Relaxed structures from a DFT study of N on S's site in ZnS (F-43m)

They can include metastable forms and reference structures, such as a clean host or a free molecule. Learned potentials proposed many of the starting structures, and made any amorphous part.

A periodic cell (NS127Zn128, net moment 1 μB), relaxed in HSE06:
256
Lattice="-10.8504 10.8504 10.8504 10.8504 -10.8504 10.8504 10.8504 10.8504 -10.8504" pbc="T T T"
S 9.493 9.5 -9.494
Zn 10.856 8.141 -8.137
Zn 8.143 10.857 -8.138
S 6.792 9.491 -6.784
S 6.771 14.922 -6.769
Zn 10.856 5.426 -5.421
Zn 8.143 8.123 -5.44
Zn 5.429 10.846 -5.428
Zn 8.132 13.565 -5.417
Zn 5.405 16.273 -5.407
S 9.493 4.069 -4.063
S 6.792 6.778 -4.071
S 12.205 6.783 -4.065
S 4.071 9.492 -4.07
S 9.492 9.49 -4.073
S 6.771 12.21 -4.062
Zn 5.426 2.713 -2.711
Zn 10.844 2.713 -2.706
Zn 2.731 5.422 -2.73
Zn 8.143 5.425 -2.706
Zn 13.561 5.425 -2.711
Zn 5.429 8.135 -2.717
Zn 10.852 8.144 -2.708
Zn 8.134 10.849 -2.714
Zn 5.407 13.565 -2.704
S 6.782 4.068 -1.351
S 12.205 4.069 -1.351
S 17.621 4.066 -1.369
S 4.071 6.782 -1.358
S 6.771 9.501 -1.353
S 6.772 14.919 -1.352
S 9.493 1.349 -1.35
S 9.493 6.789 -1.35
S 4.039 12.218 -1.344
S 4.043 17.622 -1.346
Zn 16.276 0.001 0
Zn 2.711 2.714 -0.002
Zn 8.134 2.706 0.004
Zn 13.562 2.71 0.002
Zn 5.425 5.427 0.002
Zn 10.853 5.432 0.004
Zn 16.275 5.423 -0.002
Zn 2.711 8.136 0.001
Zn 8.132 8.146 0.003
Zn 0.006 10.846 0
Zn 5.407 10.859 0.002
Zn 2.661 13.57 0.007
Zn 8.133 13.563 0.001
Zn 5.408 16.269 0.007
Zn 2.653 18.945 0.009
S 1.263 17.569 1.341
S 6.771 1.344 1.354
S 12.216 1.344 1.359
S 1.354 1.361 1.357
S 17.632 1.361 1.356
S -1.357 4.069 1.356
S 4.068 4.069 1.356
S 9.493 4.069 1.356
S 14.919 4.069 1.356
S 1.354 6.777 1.356
S 6.771 6.794 1.359
S 12.216 6.794 1.354
S -1.357 9.488 1.357
S 4.034 9.52 1.362
S 9.493 9.501 1.356
S 6.772 12.211 1.356
S 1.263 12.269 1.372
N -1.358 14.921 1.358
S 4.042 14.919 1.356
Zn -0.269 13.693 2.583
Zn -2.446 16.146 2.584
Zn 2.71 0.001 2.712
Zn 8.132 -0.008 2.71
Zn 13.581 -0.018 2.71
Zn 0.002 2.717 2.719
Zn 5.425 2.71 2.711
Zn 10.853 2.706 2.708
Zn 16.275 2.714 2.715
Zn -2.717 5.421 2.719
Zn 2.711 5.423 2.715
Zn 8.134 5.432 2.709
Zn 13.562 5.427 2.711
Zn -0.007 8.131 2.712
Zn 10.854 8.146 2.71
Zn 5.405 8.156 2.71
Zn 2.653 10.894 2.704
Zn 8.133 10.856 2.711
Zn 5.408 13.57 2.706
Zn 2.661 16.268 2.705
S -3.978 14.935 4.007
S 1.263 14.904 4.006
S 9.492 -4.069 4.069
S 1.355 -1.353 4.071
S 6.771 -1.363 4.066
S 12.215 -1.364 4.067
S 9.493 1.349 4.063
S -1.357 1.362 4.076
S 4.071 1.356 4.071
S 14.921 1.354 4.07
S 1.366 4.066 4.082
S 6.782 4.069 4.064
S 12.205 4.068 4.064
S -1.357 6.775 4.076
S 4.065 6.784 4.07
S 9.493 6.789 4.063
S 14.916 6.782 4.071
S -4.069 9.49 4.071
S 1.344 9.497 4.066
S 6.772 9.502 4.067
S -1.372 12.223 4.053
S 4.043 12.217 4.059
S 6.772 14.92 4.065
S -1.342 17.616 4.053
S 4.039 17.62 4.057
Zn 2.71 -2.711 5.427
Zn 8.134 -2.711 5.427
Zn 13.579 -2.722 5.416
Zn 0.001 0.005 5.432
Zn 5.429 0.003 5.43
Zn 10.852 -0.006 5.421
Zn 2.731 2.715 5.443
Zn 8.143 2.713 5.419
Zn 13.561 2.713 5.424
Zn 0.004 5.423 5.434
Zn 5.426 5.425 5.424
Zn 10.844 5.425 5.419
Zn -2.715 8.133 5.432
Zn 2.707 8.142 5.423
Zn 8.135 8.144 5.421
Zn 13.558 8.135 5.43
Zn -5.425 10.849 5.427
Zn -0.007 10.865 5.41
Zn 5.407 10.86 5.416
Zn -2.72 13.562 5.429
Zn 2.653 13.572 5.382
Zn 8.133 13.564 5.419
Zn -5.368 16.267 5.383
Zn 5.407 16.274 5.417
S 6.771 -4.072 6.775
S 12.215 -4.071 6.774
S 4.071 -1.355 6.783
S 9.492 -1.352 6.786
S 1.364 1.358 6.79
S 6.792 1.359 6.785
S 12.206 1.354 6.777
S -1.357 4.069 6.789
S 4.102 4.063 6.808
S 9.493 4.069 6.776
S 14.885 4.075 6.808
S -4.079 6.779 6.79
S 1.365 6.779 6.788
S 6.781 6.784 6.777
S 12.195 6.778 6.785
S -6.785 9.492 6.783
S -1.356 9.499 6.777
S 4.065 9.496 6.78
S 9.495 9.49 6.786
S -4.069 12.205 6.786
S 1.344 12.21 6.779
S 6.772 12.209 6.774
S -6.749 14.925 6.756
S 4.034 14.913 6.756
Zn 8.132 -5.428 8.13
Zn 5.429 -2.708 8.141
Zn 10.852 -2.717 8.132
Zn 2.729 0.009 8.147
Zn 13.561 -0.002 8.136
Zn 0.004 2.714 8.144
Zn 10.856 2.712 8.133
Zn -2.718 5.424 8.144
Zn 2.73 5.423 8.146
Zn 8.13 5.426 8.134
Zn -5.443 8.128 8.147
Zn 0.002 8.139 8.137
Zn 5.426 8.139 8.137
Zn -2.715 10.844 8.143
Zn 2.707 10.853 8.134
Zn 8.135 10.855 8.132
Zn 5.405 13.566 8.12
Zn 8.144 0.015 8.153
Zn 5.483 2.721 8.181
Zn 13.504 5.416 8.181
Zn 10.843 8.123 8.153
S 9.493 -9.488 9.487
S 12.216 -6.779 9.482
S 4.071 -4.067 9.494
S 9.493 -4.075 9.487
S 6.792 -1.353 9.497
S 12.205 -1.361 9.492
S 1.364 -1.348 9.496
S -1.358 1.356 9.494
S 4.094 1.366 9.504
S 9.509 1.373 9.511
S 1.365 4.069 9.498
S -1.356 6.781 9.494
S 4.097 6.77 9.506
S 9.478 6.765 9.51
S -4.079 9.486 9.496
S 1.365 9.487 9.497
S 6.781 9.498 9.492
S 12.195 9.491 9.497
S -6.785 12.204 9.494
S 4.065 12.206 9.492
S 6.873 4.053 9.557
S 12.114 4.085 9.557
Zn 8.134 -8.134 10.844
Zn 10.853 -5.43 10.844
Zn 10.844 -10.844 10.851
Zn 2.731 -2.695 10.853
Zn 8.143 -2.719 10.851
Zn 0.004 0.006 10.852
Zn 5.484 0.043 10.859
Zn 2.728 2.719 10.857
Zn 0.003 5.425 10.851
Zn 5.476 5.418 10.859
Zn -2.718 8.132 10.852
Zn 2.73 8.129 10.852
Zn 8.131 8.141 10.85
Zn -5.445 10.832 10.853
Zn 0.004 10.842 10.853
Zn 8.405 2.842 10.98
Zn 10.582 5.294 10.98
S 6.782 -4.074 12.207
S 4.102 -1.33 12.201
S 1.365 1.36 12.207
S 6.873 1.419 12.191
S -1.357 4.069 12.207
S 4.094 4.069 12.207
S 6.873 6.719 12.223
S -4.079 6.777 12.207
S 1.365 6.778 12.207
S -6.816 9.468 12.201
S -1.357 9.487 12.207
S 4.102 9.468 12.213
Zn 5.426 -2.714 13.563
Zn 2.73 0.008 13.561
Zn 8.13 -0.004 13.564
Zn 0.003 2.713 13.563
Zn 5.476 2.72 13.556
Zn -2.717 5.425 13.563
Zn 2.728 5.419 13.557
Zn -5.444 8.13 13.561
Zn 0.004 8.132 13.562
Zn 5.483 8.095 13.555
S 1.365 -1.35 14.917
S -1.356 1.356 14.92
S 4.097 1.368 14.908
S 1.365 4.069 14.916
S 4.093 6.771 14.91
Zn 0.002 -0.001 16.277
Zn 2.73 2.714 16.268
Zn 0.004 5.424 16.27
S 1.365 1.359 17.625
S -1.357 4.069 17.625
Zn 2.707 -0.004 18.991
Zn 0.004 2.715 18.98

A periodic cell (NS127Zn128, net moment 1 μB), relaxed in HSE06:
256
Lattice="-10.8504 10.8504 10.8504 10.8504 -10.8504 10.8504 10.8504 10.8504 -10.8504" pbc="T T T"
Zn 10.846 10.844 -10.845
Zn 10.86 8.132 -8.127
Zn 8.142 10.844 -8.14
S 6.785 9.489 -6.783
S 6.774 14.921 -6.774
Zn 10.86 5.436 -5.43
Zn 16.273 5.423 -5.423
Zn 8.145 8.12 -5.442
Zn 5.429 10.845 -5.428
Zn 10.847 10.849 -5.423
Zn 8.134 13.562 -5.423
Zn 5.414 16.273 -5.411
S 6.785 6.779 -4.073
S 12.211 6.787 -4.061
S 4.069 9.495 -4.068
S 9.49 9.49 -4.073
S 6.776 12.208 -4.066
S 4.05 14.925 -4.048
Zn 10.846 2.718 -2.718
Zn 2.726 5.423 -2.722
Zn 8.142 5.423 -2.718
Zn 13.563 5.423 -2.713
Zn 5.429 8.135 -2.717
Zn 10.847 8.139 -2.713
Zn 8.135 10.847 -2.715
Zn 2.717 10.854 -2.709
Zn 5.419 13.565 -2.708
Zn 2.678 16.268 -2.672
S 9.495 1.358 -1.356
S 1.362 4.071 -1.362
S 6.781 4.071 -1.356
S 12.207 4.068 -1.355
S 17.63 4.067 -1.357
S 4.069 6.784 -1.357
S 9.492 6.783 -1.355
S 1.353 9.5 -1.352
S 6.776 9.496 -1.355
S 9.491 12.206 -1.357
S 4.063 17.63 -1.351
S 1.353 20.34 -1.351
S 4.06 12.214 -1.349
S 1.304 14.936 -1.302
Zn 10.851 0.002 -0.001
Zn 2.713 2.711 -0.002
Zn 8.136 2.712 -0.002
Zn 13.563 2.71 0
Zn 18.987 2.71 0
Zn 0.003 5.422 -0.001
Zn 5.426 5.428 -0.001
Zn 10.849 5.424 -0.001
Zn 16.275 5.422 0.001
Zn 2.715 8.142 0.002
Zn 8.134 8.139 -0.001
Zn 13.556 8.132 -0.001
Zn 0.023 10.846 0.036
Zn 5.419 10.855 0.002
Zn 10.846 10.851 0.001
Zn 2.69 13.567 0.004
Zn 8.135 13.562 0
Zn 5.418 16.273 0.005
Zn 2.694 18.971 0.009
Zn -0.132 16.144 0.202
S 9.494 -1.356 1.355
S 12.213 1.35 1.359
S 1.356 1.357 1.356
S 6.779 1.355 1.355
S 17.632 1.356 1.359
S -1.358 4.07 1.356
S 4.068 4.07 1.355
S 9.492 4.068 1.358
S 14.919 4.067 1.358
S 1.357 6.782 1.355
S 6.774 6.789 1.359
S 12.204 6.78 1.359
S -1.358 9.488 1.357
S 4.05 9.514 1.362
S 9.491 9.495 1.358
S 6.78 12.208 1.359
S 1.304 12.261 1.374
S 4.061 14.922 1.36
S 1.343 17.62 1.365
S -1.355 20.338 1.359
N -1.114 15.163 1.602
Zn -0.131 13.765 2.583
Zn -2.512 16.145 2.584
Zn 5.423 -2.711 2.711
Zn 10.85 -2.711 2.712
Zn 2.713 -0.001 2.711
Zn 8.138 0 2.709
Zn 13.576 -0.01 2.711
Zn -0.002 2.711 2.712
Zn 5.424 2.714 2.709
Zn 10.854 2.712 2.71
Zn 16.276 2.711 2.715
Zn -2.715 5.422 2.718
Zn 2.713 5.426 2.713
Zn 8.136 5.43 2.71
Zn 13.564 5.425 2.714
Zn 0.003 8.133 2.717
Zn 10.849 8.14 2.714
Zn 5.414 8.152 2.71
Zn -2.678 10.846 2.738
Zn 2.677 10.89 2.706
Zn 8.135 10.852 2.715
Zn 5.418 13.568 2.711
Zn 2.706 16.286 2.724
S -1.34 12.261 4.019
S -4.016 14.936 4.019
S 4.075 -4.063 4.075
S 6.783 -1.354 4.069
S 12.212 -1.358 4.069
S 1.361 -1.349 4.075
S -1.358 1.357 4.07
S 4.07 1.359 4.069
S 9.495 1.356 4.068
S 14.919 1.355 4.072
S 1.353 4.072 4.067
S 6.78 4.071 4.068
S 12.207 4.067 4.07
S -1.359 6.782 4.071
S 4.066 6.788 4.069
S 9.492 6.783 4.07
S 14.916 6.781 4.075
S -4.067 9.5 4.068
S 1.35 9.504 4.064
S 6.779 9.496 4.072
S 12.205 9.492 4.075
S 4.063 12.212 4.067
S 9.495 12.2 4.077
S 1.344 14.928 4.059
S -1.349 17.621 4.058
Zn 10.85 -5.426 5.428
Zn 2.713 -2.711 5.427
Zn 8.135 -2.719 5.419
Zn 13.573 -2.717 5.422
Zn 5.423 -0.001 5.422
Zn 10.858 0.003 5.421
Zn 2.705 2.711 5.419
Zn 8.138 2.714 5.417
Zn 13.566 2.714 5.429
Zn -0.002 5.426 5.428
Zn 5.427 5.433 5.421
Zn 10.854 5.43 5.422
Zn -2.712 8.142 5.43
Zn 2.708 8.149 5.422
Zn 8.138 8.142 5.429
Zn 13.558 8.134 5.436
Zn 10.847 10.841 5.44
Zn -5.423 10.854 5.431
Zn -0.008 10.89 5.392
Zn 5.419 10.855 5.423
Zn -2.71 13.567 5.405
Zn 2.694 13.572 5.409
Zn 8.136 13.56 5.427
Zn -5.387 16.268 5.392
S 9.494 -6.783 6.783
S 6.783 -4.069 6.784
S 12.212 -4.069 6.78
S 4.072 -1.352 6.786
S 9.503 -1.365 6.774
S 1.355 1.359 6.784
S 6.783 1.359 6.784
S 12.204 1.36 6.788
S -1.359 4.07 6.783
S 4.06 4.079 6.774
S 9.493 4.069 6.776
S -4.071 6.784 6.783
S 1.355 6.788 6.78
S 6.784 6.78 6.788
S 12.201 6.776 6.792
S -6.782 9.495 6.782
S -1.352 9.514 6.764
S 4.068 9.495 6.783
S 9.498 9.476 6.802
S -4.063 12.214 6.775
S 1.353 12.212 6.777
S 6.781 12.203 6.784
S -6.763 14.925 6.764
S -1.355 14.922 6.775
S 4.064 14.917 6.778
Zn 10.851 -8.139 8.14
Zn 8.137 -5.429 8.139
Zn 5.423 -2.716 8.137
Zn 10.857 -2.717 8.142
Zn 2.708 -0.001 8.137
Zn 8.138 -0.027 8.111
Zn -0.005 2.713 8.138
Zn 5.397 2.714 8.111
Zn 10.873 2.748 8.133
Zn -2.715 5.427 8.14
Zn 2.707 5.433 8.142
Zn 8.172 5.449 8.134
Zn -5.432 8.135 8.143
Zn 5.428 8.143 8.142
Zn -0.004 8.152 8.128
Zn -8.142 10.845 8.143
Zn 8.139 10.845 8.142
Zn -2.712 10.854 8.133
Zn 2.709 10.855 8.133
Zn -5.423 13.565 8.133
Zn 5.421 13.561 8.135
Zn 10.842 8.104 8.177
S 9.495 -9.495 9.496
S 4.07 -4.069 9.497
S 9.495 -4.07 9.494
S 1.355 -1.354 9.497
S 6.783 -1.354 9.497
S 9.516 1.344 9.481
S 4.07 1.359 9.497
S -4.071 4.071 9.496
S 1.354 4.071 9.494
S 6.768 4.091 9.482
S 9.51 6.73 9.548
S -1.355 6.789 9.488
S 4.074 6.78 9.498
S -4.069 9.496 9.49
S 1.358 9.495 9.493
S 6.788 9.487 9.502
S -6.781 12.208 9.49
S 4.07 12.203 9.496
Zn 7.886 2.462 10.6
Zn -0.005 5.43 10.85
Zn -2.715 8.139 10.848
Zn -5.43 10.847 10.849
Zn 8.138 -2.721 10.853
Zn 5.398 -0.026 10.853
Zn 2.703 2.714 10.852
Zn 5.419 5.449 10.887
Zn 2.715 8.142 10.852
Zn 8.14 8.116 10.854
Zn 5.428 10.845 10.853
S 6.78 -4.071 12.209
S 4.06 -1.364 12.217
S 6.768 1.344 12.23
S 1.353 1.356 12.209
S -1.357 4.068 12.207
S 4.062 4.069 12.207
S 6.835 6.73 12.224
S -4.069 6.782 12.206
S 1.356 6.783 12.206
S -6.787 9.49 12.204
S 4.088 9.476 12.213
Zn 5.427 -2.717 13.572
Zn 2.707 0.004 13.572
Zn -0.005 2.711 13.568
Zn 5.419 2.749 13.588
Zn -2.715 5.424 13.562
Zn 2.707 5.429 13.568
Zn 5.463 8.104 13.556
S 4.074 1.36 14.918
S -4.069 4.068 14.921
S 1.355 4.067 14.922
S -1.355 6.78 14.918
S 4.078 6.776 14.914
Zn 2.715 2.714 16.28
S 1.358 1.355 17.634

A periodic cell (NS127Zn128, charge -1), relaxed in HSE06:
256
Lattice="-10.8504 10.8504 10.8504 10.8504 -10.8504 10.8504 10.8504 10.8504 -10.8504" pbc="T T T"
Zn 8.143 10.839 -8.144
S 6.786 9.485 -6.787
S 12.202 9.488 -6.785
S 9.493 12.206 -6.781
S 6.775 14.921 -6.776
Zn 8.154 8.093 -5.47
Zn 16.267 5.426 -5.427
Zn 13.56 8.136 -5.427
Zn 5.431 10.84 -5.431
Zn 10.85 10.842 -5.427
Zn 8.136 13.561 -5.425
Zn 5.413 16.275 -5.413
S 6.786 6.776 -4.078
S 12.202 6.777 -4.075
S 4.069 9.493 -4.07
S 9.487 9.477 -4.086
S 6.778 12.205 -4.07
S 4.051 14.925 -4.052
Zn 2.724 5.424 -2.725
Zn 8.143 5.419 -2.724
Zn 13.56 5.426 -2.721
Zn 5.431 8.131 -2.723
Zn 10.85 8.136 -2.721
Zn 8.138 10.838 -2.725
Zn 2.71 10.852 -2.711
Zn 5.416 13.562 -2.711
Zn 2.667 16.259 -2.668
S 9.494 1.356 -1.357
S 1.361 4.071 -1.362
S 6.781 4.069 -1.357
S 12.206 4.068 -1.357
S 17.626 4.066 -1.362
S 4.069 6.784 -1.358
S 9.493 6.781 -1.357
S 1.352 9.5 -1.352
S 6.778 9.493 -1.358
S 4.062 12.21 -1.352
S 9.491 12.201 -1.362
S 4.059 17.627 -1.351
S 1.35 20.335 -1.351
S 1.305 14.933 -1.305
Zn 10.851 0 -0.002
Zn 2.712 2.71 -0.002
Zn 8.135 2.71 -0.002
Zn 13.562 2.711 -0.002
Zn 18.985 2.711 -0.002
Zn 0.002 5.427 -0.002
Zn 5.425 5.427 -0.002
Zn 10.852 5.427 -0.002
Zn 2.71 8.146 -0.001
Zn 8.136 8.138 -0.002
Zn -0.001 10.885 0
Zn 5.416 10.852 -0.001
Zn 2.677 13.563 0
Zn 8.136 13.561 -0.002
Zn 5.413 16.27 0.006
Zn 2.667 18.943 0.017
Zn -0.006 21.689 0.006
Zn -0.227 16.049 0.226
S 1.305 17.581 1.343
S 9.493 -1.356 1.356
S 1.356 1.355 1.356
S 6.775 1.351 1.354
S 12.212 1.351 1.359
S 17.631 1.355 1.357
S -1.357 4.069 1.356
S 4.068 4.069 1.356
S 9.493 4.069 1.356
S 14.919 4.069 1.356
S 1.356 6.782 1.357
S 6.775 6.787 1.359
S 12.211 6.787 1.354
S -1.357 9.503 1.356
S 4.051 9.511 1.362
S 9.493 9.494 1.356
S 6.78 12.206 1.357
S 1.305 12.257 1.37
N -1.357 14.919 1.356
S 4.059 14.919 1.356
S -1.357 20.335 1.356
Zn -0.227 13.789 2.487
Zn -2.487 16.05 2.487
Zn 5.416 -2.715 2.713
Zn 10.852 -2.713 2.714
Zn 2.71 -0.008 2.713
Zn 8.136 0 2.715
Zn 13.574 -0.012 2.712
Zn 0.002 2.711 2.715
Zn 5.425 2.711 2.715
Zn 10.852 2.71 2.714
Zn 16.275 2.71 2.714
Zn -2.716 5.427 2.715
Zn 2.712 5.427 2.714
Zn 8.135 5.427 2.714
Zn 13.562 5.427 2.715
Zn -0.006 8.149 2.707
Zn 5.413 8.15 2.712
Zn 10.851 8.138 2.715
Zn -2.713 10.885 2.713
Zn 2.667 10.895 2.696
Zn 8.135 10.85 2.714
Zn 5.413 13.569 2.707
Zn 2.677 16.275 2.713
Zn -0.001 18.953 2.713
S -1.343 12.257 4.018
S -4.019 14.933 4.018
S 1.305 14.905 4.018
S -1.371 17.581 4.018
S 9.491 -4.064 4.074
S 6.778 -1.356 4.07
S 12.207 -1.357 4.072
S 4.069 1.353 4.07
S 9.493 1.356 4.07
S 14.919 1.355 4.072
S 1.361 4.066 4.074
S 6.781 4.068 4.07
S 12.206 4.069 4.07
S -1.356 6.782 4.069
S 4.068 6.783 4.072
S 9.494 6.781 4.07
S -4.066 9.5 4.065
S 1.35 9.503 4.064
S 6.78 9.495 4.072
S 4.059 12.212 4.064
S 9.496 12.201 4.074
S 6.78 14.919 4.069
S 4.062 17.628 4.065
Zn 10.852 -5.424 5.425
Zn 8.138 -2.701 5.437
Zn 13.573 -2.719 5.419
Zn 5.431 0.006 5.436
Zn 10.85 0.002 5.434
Zn 2.724 2.713 5.437
Zn 8.143 2.718 5.437
Zn 13.56 2.712 5.434
Zn 0.001 5.427 5.425
Zn 5.427 5.426 5.434
Zn 10.844 5.419 5.437
Zn -2.714 8.146 5.423
Zn 2.706 8.148 5.419
Zn 8.137 8.136 5.433
Zn 13.556 8.131 5.436
Zn 10.849 10.838 5.437
Zn -5.424 10.852 5.423
Zn -0.017 10.895 5.38
Zn 5.414 10.857 5.419
Zn -2.713 13.563 5.39
Zn 2.667 13.58 5.38
Zn 8.135 13.561 5.425
Zn -5.381 16.259 5.38
Zn -0.001 16.275 5.39
S 9.493 -6.782 6.781
S 6.778 -4.068 6.782
S 12.207 -4.066 6.781
S 4.069 -1.356 6.782
S 9.487 -1.339 6.799
S 1.357 1.353 6.782
S 6.786 1.361 6.79
S 12.202 1.36 6.788
S -1.357 4.069 6.781
S 4.085 4.063 6.799
S 9.493 4.069 6.791
S -4.071 6.784 6.782
S 1.359 6.783 6.781
S 6.785 6.778 6.788
S 12.201 6.776 6.79
S -6.783 9.493 6.782
S -1.351 9.511 6.764
S 4.067 9.495 6.781
S 9.5 9.477 6.798
S -4.066 12.21 6.775
S 1.35 12.212 6.773
S 6.78 12.204 6.781
S -6.765 14.925 6.764
S -1.357 14.919 6.772
S 4.051 14.913 6.764
Zn 10.851 -8.14 8.138
Zn 8.136 -5.423 8.138
Zn 5.431 -2.702 8.144
Zn 10.85 -2.704 8.14
Zn 2.722 0.006 8.144
Zn 0.001 2.711 8.138
Zn -2.715 5.427 8.138
Zn 2.72 5.426 8.14
Zn -5.436 8.131 8.144
Zn -0.002 8.15 8.126
Zn 5.426 8.136 8.14
Zn -8.145 10.84 8.144
Zn 8.137 10.842 8.14
Zn -2.714 10.852 8.129
Zn 2.706 10.856 8.127
Zn -5.424 13.562 8.129
Zn -0.006 13.569 8.126
Zn 5.413 13.564 8.126
Zn 8.154 0.045 8.183
Zn 5.469 2.729 8.183
Zn 10.85 2.713 8.173
Zn 8.137 5.425 8.173
Zn 10.833 8.093 8.183
S 9.494 -9.495 9.494
S 4.069 -4.068 9.491
S 9.493 -4.068 9.494
S 1.357 -1.356 9.491
S 6.786 -1.348 9.499
S 4.077 1.361 9.499
S 9.48 1.407 9.545
S -4.07 4.069 9.494
S 1.356 4.068 9.494
S 6.832 4.055 9.545
S 9.507 6.73 9.545
S -1.355 6.787 9.489
S 4.074 6.777 9.498
S -4.071 9.493 9.491
S 1.359 9.495 9.493
S 6.785 9.488 9.498
S -6.783 12.205 9.491
S 4.068 12.204 9.493
Zn 5.425 -5.423 10.849
Zn 0.001 0 10.849
Zn 0.001 5.427 10.848
Zn -2.715 8.138 10.849
Zn 2.72 8.136 10.85
Zn 5.427 10.842 10.85
Zn 2.724 -2.701 10.851
Zn 8.143 -2.701 10.856
Zn 5.47 0.045 10.867
Zn 2.723 2.718 10.856
Zn 5.459 5.425 10.85
Zn 8.137 8.103 10.85
Zn -5.438 10.838 10.851
Zn 8.363 2.938 11.076
S 6.781 -4.068 12.206
S 4.085 -1.339 12.201
S 1.356 1.356 12.206
S 6.832 1.407 12.193
S -1.357 4.069 12.207
S 4.077 4.069 12.207
S 6.832 6.73 12.22
S -4.07 6.781 12.206
S 1.357 6.781 12.207
S -6.799 9.477 12.201
S 4.085 9.477 12.213
Zn 5.469 8.093 13.546
Zn 5.427 -2.704 13.564
Zn 2.72 0.002 13.564
Zn 0.001 2.71 13.565
Zn 5.459 2.712 13.563
Zn -2.715 5.427 13.565
Zn 2.723 5.419 13.557
S 4.068 -4.066 14.921
S 1.359 -1.357 14.921
S 4.074 1.36 14.915
S 1.357 4.069 14.919
S 4.077 6.776 14.914
Zn 2.72 2.712 16.274
S 1.359 1.355 17.632
